Relaxed structures from a DFT study of Al(N(CH3)2)2(acac) adsorbed on Al/Rh-terminated RhAl(110)

They can include metastable forms and reference structures, such as a clean host or a free molecule. Learned potentials proposed many of the starting structures, and made any amorphous part.

A slab (Al57C9H19N2O2Rh56), relaxed in rev-vdW-DF2 with the first 56 atoms held:
145
Lattice="14.6469 0 0 -4.8823 12.0831 0 0 0 27.5" pbc="T T F"
Al 3.662 0 6
Al 10.985 0 6
Rh 1.221 0.863 6
Rh 8.544 0.863 6
Al 6.103 1.726 6
Al 13.426 1.726 6
Rh 3.662 2.589 6
Rh 10.985 2.589 6
Al 1.221 3.452 6
Al 8.544 3.452 6
Rh -1.221 4.315 6
Rh 6.103 4.315 6
Al 3.662 5.178 6
Al 10.985 5.178 6
Rh 1.221 6.042 6
Rh 8.544 6.042 6
Al -1.221 6.905 6
Al 6.103 6.905 6
Rh 3.662 7.768 6
Rh 10.985 7.768 6
Al 1.221 8.631 6
Al 8.544 8.631 6
Rh -1.221 9.494 6
Rh 6.103 9.494 6
Al -3.662 10.357 6
Al 3.662 10.357 6
Rh 1.221 11.22 6
Rh 8.544 11.22 6
Al 0 0 8.114
Al 7.323 0 8.114
Rh 4.882 0.863 8.114
Rh 12.206 0.863 8.114
Al 2.441 1.726 8.114
Al 9.765 1.726 8.114
Rh 0 2.589 8.114
Rh 7.323 2.589 8.114
Al 4.882 3.452 8.114
Al 12.206 3.452 8.114
Rh 2.441 4.315 8.114
Rh 9.765 4.315 8.114
Al 0 5.178 8.114
Al 7.323 5.178 8.114
Rh -2.441 6.042 8.114
Rh 4.882 6.042 8.114
Al 2.441 6.905 8.114
Al 9.765 6.905 8.114
Rh 0 7.768 8.114
Rh 7.323 7.768 8.114
Al -2.441 8.631 8.114
Al 4.882 8.631 8.114
Rh 2.441 9.494 8.114
Rh 9.765 9.494 8.114
Al 0 10.357 8.114
Al 7.323 10.357 8.114
Rh -2.441 11.22 8.114
Rh 4.882 11.22 8.114
Rh 8.562 0.85 10.158
Rh 1.233 0.874 10.202
Al 13.426 1.721 10.231
Rh 10.99 2.589 10.176
Al 1.214 3.447 10.239
Al 8.561 3.458 10.214
Rh -1.229 4.32 10.174
Rh 6.091 4.321 10.203
Al 10.98 5.182 10.233
Rh 1.227 6.033 10.166
Rh 8.536 6.046 10.18
Al -1.233 6.917 10.228
Rh 3.684 7.746 10.184
Rh 10.975 7.771 10.177
Al 1.218 8.635 10.223
Al 8.535 8.628 10.24
Rh -1.233 9.508 10.169
Rh 6.106 9.487 10.182
Al 3.672 10.346 10.226
Al -3.668 10.361 10.239
Rh 1.211 11.235 10.168
Rh 8.548 11.218 10.183
Al 6.111 12.079 10.236
Al 3.664 0.015 10.275
Al 6.106 1.718 10.257
Rh 3.665 2.59 10.29
Al 3.654 5.168 10.27
Al 6.093 6.897 10.268
Rh 12.214 0.861 12.242
Rh -0.027 2.591 12.222
Rh 7.43 2.575 12.198
Rh 9.77 4.323 12.239
Rh 12.182 6.054 12.239
Rh -0.032 7.793 12.23
Rh 2.446 9.509 12.225
Rh 9.748 9.486 12.246
Rh 4.898 11.21 12.241
Al 2.373 6.994 12.348
Rh 7.305 7.763 12.259
Al 0.008 10.326 12.339
Rh -2.466 11.223 12.252
Al 2.494 12.066 12.318
Rh 4.944 0.8 12.383
Al 9.815 1.714 12.423
Al 5.035 3.399 12.403
Al 12.185 3.459 12.407
Rh 2.275 4.432 12.379
Al -0.08 5.24 12.354
Al 7.336 5.198 12.38
Rh 4.754 5.987 12.38
Al 9.75 6.902 12.426
Al -2.466 8.633 12.416
Al 4.872 8.617 12.428
Al 7.324 10.361 12.427
Al 9.759 12.079 12.418
Al 2.46 1.744 12.58
O 5.082 3.657 14.281
C 4.477 4.998 14.329
O 2.689 2.361 14.445
C 2.154 3.707 14.425
C 3.003 4.866 14.437
N 5.101 0.7 14.661
H 0.136 3.014 14.812
H 7.067 1.507 14.865
H 2.525 5.753 14.871
H -1.574 11.642 14.9
H 2.108 11.8 14.901
H -0.068 10.69 15.013
C 6.473 0.646 15.215
Al 4.318 2.315 15.23
C 0.864 3.744 15.208
H 0.404 4.743 15.183
H 6.198 5.886 15.3
C -0.536 11.66 15.268
C 5.111 5.818 15.438
H 4.706 6.839 15.436
H 6.447 0.645 16.322
H 1.07 3.479 16.26
H 4.897 5.356 16.419
H -0.536 11.744 16.374
N 4.286 2.601 17.002
H 6.254 3.377 17.07
H 2.367 1.77 17.3
C 5.447 3.055 17.747
C 3.218 2.16 17.879
H 5.858 2.258 18.403
H 5.204 3.915 18.404
H 2.841 2.987 18.516
H 3.55 1.354 18.567

A slab (Al57C9H19N2O2Rh56), relaxed in rev-vdW-DF2 with the first 56 atoms held:
145
Lattice="14.6469 0 0 -4.8823 12.0831 0 0 0 27.5" pbc="T T F"
Al 3.662 0 6
Al 10.985 0 6
Rh 1.221 0.863 6
Rh 8.544 0.863 6
Al 6.103 1.726 6
Al 13.426 1.726 6
Rh 3.662 2.589 6
Rh 10.985 2.589 6
Al 1.221 3.452 6
Al 8.544 3.452 6
Rh -1.221 4.315 6
Rh 6.103 4.315 6
Al 3.662 5.178 6
Al 10.985 5.178 6
Rh 1.221 6.042 6
Rh 8.544 6.042 6
Al -1.221 6.905 6
Al 6.103 6.905 6
Rh 3.662 7.768 6
Rh 10.985 7.768 6
Al 1.221 8.631 6
Al 8.544 8.631 6
Rh -1.221 9.494 6
Rh 6.103 9.494 6
Al -3.662 10.357 6
Al 3.662 10.357 6
Rh 1.221 11.22 6
Rh 8.544 11.22 6
Al 0 0 8.114
Al 7.323 0 8.114
Rh 4.882 0.863 8.114
Rh 12.206 0.863 8.114
Al 2.441 1.726 8.114
Al 9.765 1.726 8.114
Rh 0 2.589 8.114
Rh 7.323 2.589 8.114
Al 4.882 3.452 8.114
Al 12.206 3.452 8.114
Rh 2.441 4.315 8.114
Rh 9.765 4.315 8.114
Al 0 5.178 8.114
Al 7.323 5.178 8.114
Rh -2.441 6.042 8.114
Rh 4.882 6.042 8.114
Al 2.441 6.905 8.114
Al 9.765 6.905 8.114
Rh 0 7.768 8.114
Rh 7.323 7.768 8.114
Al -2.441 8.631 8.114
Al 4.882 8.631 8.114
Rh 2.441 9.494 8.114
Rh 9.765 9.494 8.114
Al 0 10.357 8.114
Al 7.323 10.357 8.114
Rh -2.441 11.22 8.114
Rh 4.882 11.22 8.114
Al 10.985 0.003 10.241
Rh 1.214 0.864 10.171
Rh 8.548 0.862 10.177
Al 6.108 1.723 10.229
Al 13.42 1.725 10.237
Rh 3.64 2.618 10.19
Rh 10.986 2.594 10.18
Al 8.55 3.45 10.232
Rh -1.216 4.315 10.177
Rh 6.083 4.347 10.189
Al 10.987 5.18 10.239
Rh 1.252 6.011 10.216
Rh 8.544 6.046 10.171
Al -1.228 6.903 10.23
Rh 3.68 7.729 10.216
Rh 10.983 7.766 10.178
Al 1.22 8.631 10.232
Al 8.546 8.635 10.237
Rh -1.229 9.497 10.171
Rh 6.103 9.492 10.177
Al -3.668 10.354 10.239
Al 3.667 10.363 10.23
Rh 1.22 11.223 10.169
Rh 8.541 11.222 10.178
Al -1.224 12.081 10.229
Al 1.225 3.46 10.271
Al 3.661 5.181 10.338
Al 6.094 6.905 10.271
Rh 4.878 0.865 12.227
Rh 12.201 0.869 12.247
Rh -0.016 2.579 12.242
Rh 7.327 2.595 12.227
Rh 9.769 4.32 12.244
Rh 12.201 6.044 12.248
Rh -0.029 7.776 12.221
Rh 7.337 7.781 12.242
Rh 2.443 9.525 12.222
Rh 9.76 9.495 12.246
Rh -2.453 11.215 12.243
Rh 4.883 11.232 12.248
Al 2.429 1.682 12.331
Al 4.906 3.424 12.309
Al 7.367 5.177 12.33
Al 7.326 0.018 12.42
Al 9.765 1.731 12.43
Al 12.194 3.456 12.423
Al -0.033 5.196 12.361
Al 9.777 6.91 12.425
Al 2.403 6.959 12.435
Al -2.459 8.63 12.427
Al 4.877 8.673 12.361
Al -0.015 10.374 12.358
Al 7.322 10.375 12.422
Al 9.75 12.07 12.421
Rh 2.421 4.3 12.479
Rh 4.903 6.057 12.48
N 2.439 3.938 14.739
N 5.238 5.918 14.739
H 4.088 2.578 14.861
H 5.972 3.911 14.861
O 2.373 7.001 14.915
H 0.209 8.518 14.902
H 1.639 9.539 14.916
H 2.493 1.821 15.032
H 0.456 3.196 14.99
H 7.217 5.163 15.031
Al 3.421 5.518 14.957
H 6.598 7.542 14.99
H 0.599 4.97 15.081
H 4.877 7.997 15.082
C 3.081 2.727 15.278
C 1.094 4.024 15.347
C 6.168 4.91 15.277
C 5.604 7.216 15.348
C 1.043 8.854 15.553
C 1.874 7.686 15.922
H 3.154 2.792 16.381
H 6.082 4.863 16.38
H 0.653 9.388 16.427
H 1.166 3.961 16.452
H 5.64 7.126 16.453
O 3.465 5.455 16.829
C 2.105 7.343 17.254
C 2.887 6.249 17.66
H 1.65 7.968 18.02
C 3.094 5.944 19.113
H 2.735 4.926 19.326
H 4.171 5.955 19.337
H 2.578 6.656 19.767

A slab (Al57C9H19N2O2Rh56), relaxed in rev-vdW-DF2 with the first 56 atoms held:
145
Lattice="14.6469 0 0 -4.8823 12.0831 0 0 0 27.5" pbc="T T F"
Al 3.662 0 6
Al 10.985 0 6
Rh 1.221 0.863 6
Rh 8.544 0.863 6
Al 6.103 1.726 6
Al 13.426 1.726 6
Rh 3.662 2.589 6
Rh 10.985 2.589 6
Al 1.221 3.452 6
Al 8.544 3.452 6
Rh -1.221 4.315 6
Rh 6.103 4.315 6
Al 3.662 5.178 6
Al 10.985 5.178 6
Rh 1.221 6.042 6
Rh 8.544 6.042 6
Al -1.221 6.905 6
Al 6.103 6.905 6
Rh 3.662 7.768 6
Rh 10.985 7.768 6
Al 1.221 8.631 6
Al 8.544 8.631 6
Rh -1.221 9.494 6
Rh 6.103 9.494 6
Al -3.662 10.357 6
Al 3.662 10.357 6
Rh 1.221 11.22 6
Rh 8.544 11.22 6
Al 0 0 8.114
Al 7.323 0 8.114
Rh 4.882 0.863 8.114
Rh 12.206 0.863 8.114
Al 2.441 1.726 8.114
Al 9.765 1.726 8.114
Rh 0 2.589 8.114
Rh 7.323 2.589 8.114
Al 4.882 3.452 8.114
Al 12.206 3.452 8.114
Rh 2.441 4.315 8.114
Rh 9.765 4.315 8.114
Al 0 5.178 8.114
Al 7.323 5.178 8.114
Rh -2.441 6.042 8.114
Rh 4.882 6.042 8.114
Al 2.441 6.905 8.114
Al 9.765 6.905 8.114
Rh 0 7.768 8.114
Rh 7.323 7.768 8.114
Al -2.441 8.631 8.114
Al 4.882 8.631 8.114
Rh 2.441 9.494 8.114
Rh 9.765 9.494 8.114
Al 0 10.357 8.114
Al 7.323 10.357 8.114
Rh -2.441 11.22 8.114
Rh 4.882 11.22 8.114
Al 10.986 0.006 10.232
Rh 1.203 0.876 10.157
Rh 8.532 0.852 10.204
Al 13.418 1.731 10.236
Rh 3.672 2.574 10.17
Rh 10.982 2.592 10.183
Al 8.551 3.45 10.238
Al 1.209 3.464 10.225
Rh -1.223 4.324 10.182
Rh 6.116 4.301 10.168
Al 3.665 5.174 10.222
Al 10.995 5.182 10.24
Rh 8.555 6.039 10.177
Rh 1.198 6.064 10.185
Al 6.116 6.892 10.227
Rh 3.655 7.775 10.163
Rh 10.994 7.764 10.18
Al 8.551 8.627 10.232
Rh -1.206 9.49 10.205
Rh 6.111 9.49 10.175
Al -3.677 10.351 10.213
Al 3.669 10.362 10.237
Rh 8.54 11.221 10.175
Al 3.661 0.008 10.259
Al 6.099 1.71 10.278
Al -1.209 6.915 10.27
Al 1.228 8.641 10.269
Rh 1.219 11.218 10.294
Rh 12.199 0.868 12.242
Rh -0.017 2.601 12.24
Rh 7.35 2.593 12.25
Rh 2.438 4.3 12.225
Rh 9.782 4.325 12.245
Rh 4.915 6.014 12.229
Rh 7.349 7.756 12.238
Rh 9.76 9.487 12.239
Rh -2.547 11.233 12.198
Rh 4.91 11.217 12.223
Al 2.385 1.743 12.313
Al 4.878 3.484 12.337
Rh -2.422 6.048 12.259
Al 2.511 6.813 12.347
Al 4.964 8.562 12.346
Al 14.597 0.013 12.422
Rh 4.816 0.929 12.387
Al 9.772 1.734 12.416
Al 12.205 3.45 12.428
Al 0.012 5.195 12.43
Al 7.35 5.179 12.418
Al 9.78 6.908 12.428
Rh 0.133 7.833 12.385
Al -2.452 8.615 12.381
Rh 2.611 9.373 12.371
Al -0.151 10.418 12.418
Al 7.347 10.351 12.403
Al 2.413 12.079 12.566
C 0.423 8.835 14.335
O -0.164 10.18 14.293
C 1.901 8.959 14.436
C 2.741 10.127 14.396
O 2.187 11.463 14.41
N 4.636 1.025 14.726
H 4.782 10.819 14.651
H 2.679 0.182 14.838
H 2.718 1.976 14.793
H 6.385 2.231 14.937
H 4.848 3.143 14.943
H 2.387 8.075 14.868
C 4.059 10.132 15.133
C 3.23 1.072 15.185
H -1.312 7.884 15.215
H 4.509 9.129 15.172
C 5.338 2.208 15.279
Al 0.59 11.518 15.287
C -0.245 8.02 15.429
H 0.215 7.024 15.502
H 3.905 10.499 16.163
H 3.158 1.131 16.286
H 5.317 2.213 16.385
H -0.146 8.532 16.403
H 1.972 9.513 16.921
N 0.738 11.238 17.065
H 4.425 0.786 17.717
C 1.536 10.184 17.672
C 0.146 12.047 18.116
H 2.368 10.599 18.278
H 0.926 9.559 18.357
H 5.805 0.413 18.77
H -0.514 11.442 18.771

A slab (Al57C9H19N2O2Rh56), relaxed in rev-vdW-DF2 with the first 56 atoms held:
145
Lattice="14.6469 0 0 -4.8823 12.0831 0 0 0 27.5" pbc="T T F"
Al 3.662 0 6
Al 10.985 0 6
Rh 1.221 0.863 6
Rh 8.544 0.863 6
Al 6.103 1.726 6
Al 13.426 1.726 6
Rh 3.662 2.589 6
Rh 10.985 2.589 6
Al 1.221 3.452 6
Al 8.544 3.452 6
Rh -1.221 4.315 6
Rh 6.103 4.315 6
Al 3.662 5.178 6
Al 10.985 5.178 6
Rh 1.221 6.042 6
Rh 8.544 6.042 6
Al -1.221 6.905 6
Al 6.103 6.905 6
Rh 3.662 7.768 6
Rh 10.985 7.768 6
Al 1.221 8.631 6
Al 8.544 8.631 6
Rh -1.221 9.494 6
Rh 6.103 9.494 6
Al -3.662 10.357 6
Al 3.662 10.357 6
Rh 1.221 11.22 6
Rh 8.544 11.22 6
Al 0 0 8.114
Al 7.323 0 8.114
Rh 4.882 0.863 8.114
Rh 12.206 0.863 8.114
Al 2.441 1.726 8.114
Al 9.765 1.726 8.114
Rh 0 2.589 8.114
Rh 7.323 2.589 8.114
Al 4.882 3.452 8.114
Al 12.206 3.452 8.114
Rh 2.441 4.315 8.114
Rh 9.765 4.315 8.114
Al 0 5.178 8.114
Al 7.323 5.178 8.114
Rh -2.441 6.042 8.114
Rh 4.882 6.042 8.114
Al 2.441 6.905 8.114
Al 9.765 6.905 8.114
Rh 0 7.768 8.114
Rh 7.323 7.768 8.114
Al -2.441 8.631 8.114
Al 4.882 8.631 8.114
Rh 2.441 9.494 8.114
Rh 9.765 9.494 8.114
Al 0 10.357 8.114
Al 7.323 10.357 8.114
Rh -2.441 11.22 8.114
Rh 4.882 11.22 8.114
Rh 1.225 0.863 10.184
Al 13.427 1.733 10.241
Rh 3.671 2.56 10.184
Rh 10.971 2.582 10.204
Al 1.22 3.447 10.231
Al 8.552 3.456 10.239
Rh -1.224 4.312 10.184
Rh 6.108 4.301 10.164
Al 3.65 5.177 10.226
Al 10.992 5.181 10.232
Rh 1.211 6.038 10.174
Rh 8.549 6.048 10.171
Al -1.225 6.904 10.236
Al 6.103 6.908 10.221
Rh 3.662 7.759 10.152
Rh 10.989 7.777 10.178
Al 1.205 8.617 10.216
Al 8.555 8.637 10.227
Rh -1.225 9.503 10.179
Rh 6.1 9.514 10.169
Al -3.653 10.368 10.238
Rh 1.22 11.232 10.203
Rh 8.547 11.231 10.178
Al 3.673 0.006 10.269
Al 10.972 0.004 10.275
Rh 8.543 0.861 10.289
Al 6.114 1.728 10.271
Al 3.669 10.353 10.257
Rh 0.011 2.597 12.246
Rh 2.415 4.311 12.235
Rh 9.771 4.345 12.223
Rh -2.444 6.049 12.242
Rh 4.861 6.06 12.227
Rh -0.016 7.756 12.241
Rh 7.335 7.79 12.227
Rh 2.418 9.39 12.2
Rh 9.782 9.512 12.239
Rh 12.211 0.887 12.25
Al 7.289 5.271 12.347
Al 4.892 8.592 12.317
Al 7.367 10.349 12.342
Rh -2.426 11.234 12.262
Al 0.009 0.021 12.41
Rh 4.98 0.96 12.381
Al 2.459 1.73 12.432
Rh 7.266 2.785 12.378
Al 4.81 3.534 12.35
Al 12.214 3.467 12.416
Al -0.017 5.181 12.44
Al 2.415 6.855 12.428
Al 9.775 6.934 12.402
Al -2.431 8.631 12.427
Al -0.02 10.345 12.38
Rh 4.924 11.146 12.382
Al 2.443 11.921 12.405
Al 9.743 1.718 12.575
C 6.008 0.897 14.331
O 2.19 11.964 14.286
O 9.089 1.711 14.438
C 6.621 2.244 14.438
C 7.995 2.662 14.421
N 4.972 10.966 14.662
H 9.317 4.339 14.799
H 11.527 0.193 14.897
H 5.944 2.99 14.871
H 5.267 8.857 14.906
H 3.554 9.383 14.868
H 7.041 10.538 15.01
Al 8.594 0.162 15.229
C 8.39 3.893 15.2
H 7.598 4.657 15.177
C 4.564 9.656 15.218
C 6.282 11.302 15.267
H -0.282 11.651 15.305
C 5.025 0.571 15.443
H 4.197 1.293 15.443
H 8.577 3.614 16.252
H 4.573 9.682 16.325
H 5.535 0.619 16.422
H 6.205 11.331 16.372
N 8.358 0.31 17.004
H 2.082 10.806 17.124
H 9.8 1.835 17.25
C 2.669 11.469 17.779
C 9.153 1.179 17.852
H 3.29 10.825 18.437
H 1.952 12.002 18.438
H 9.809 0.603 18.538
H 8.515 1.827 18.488
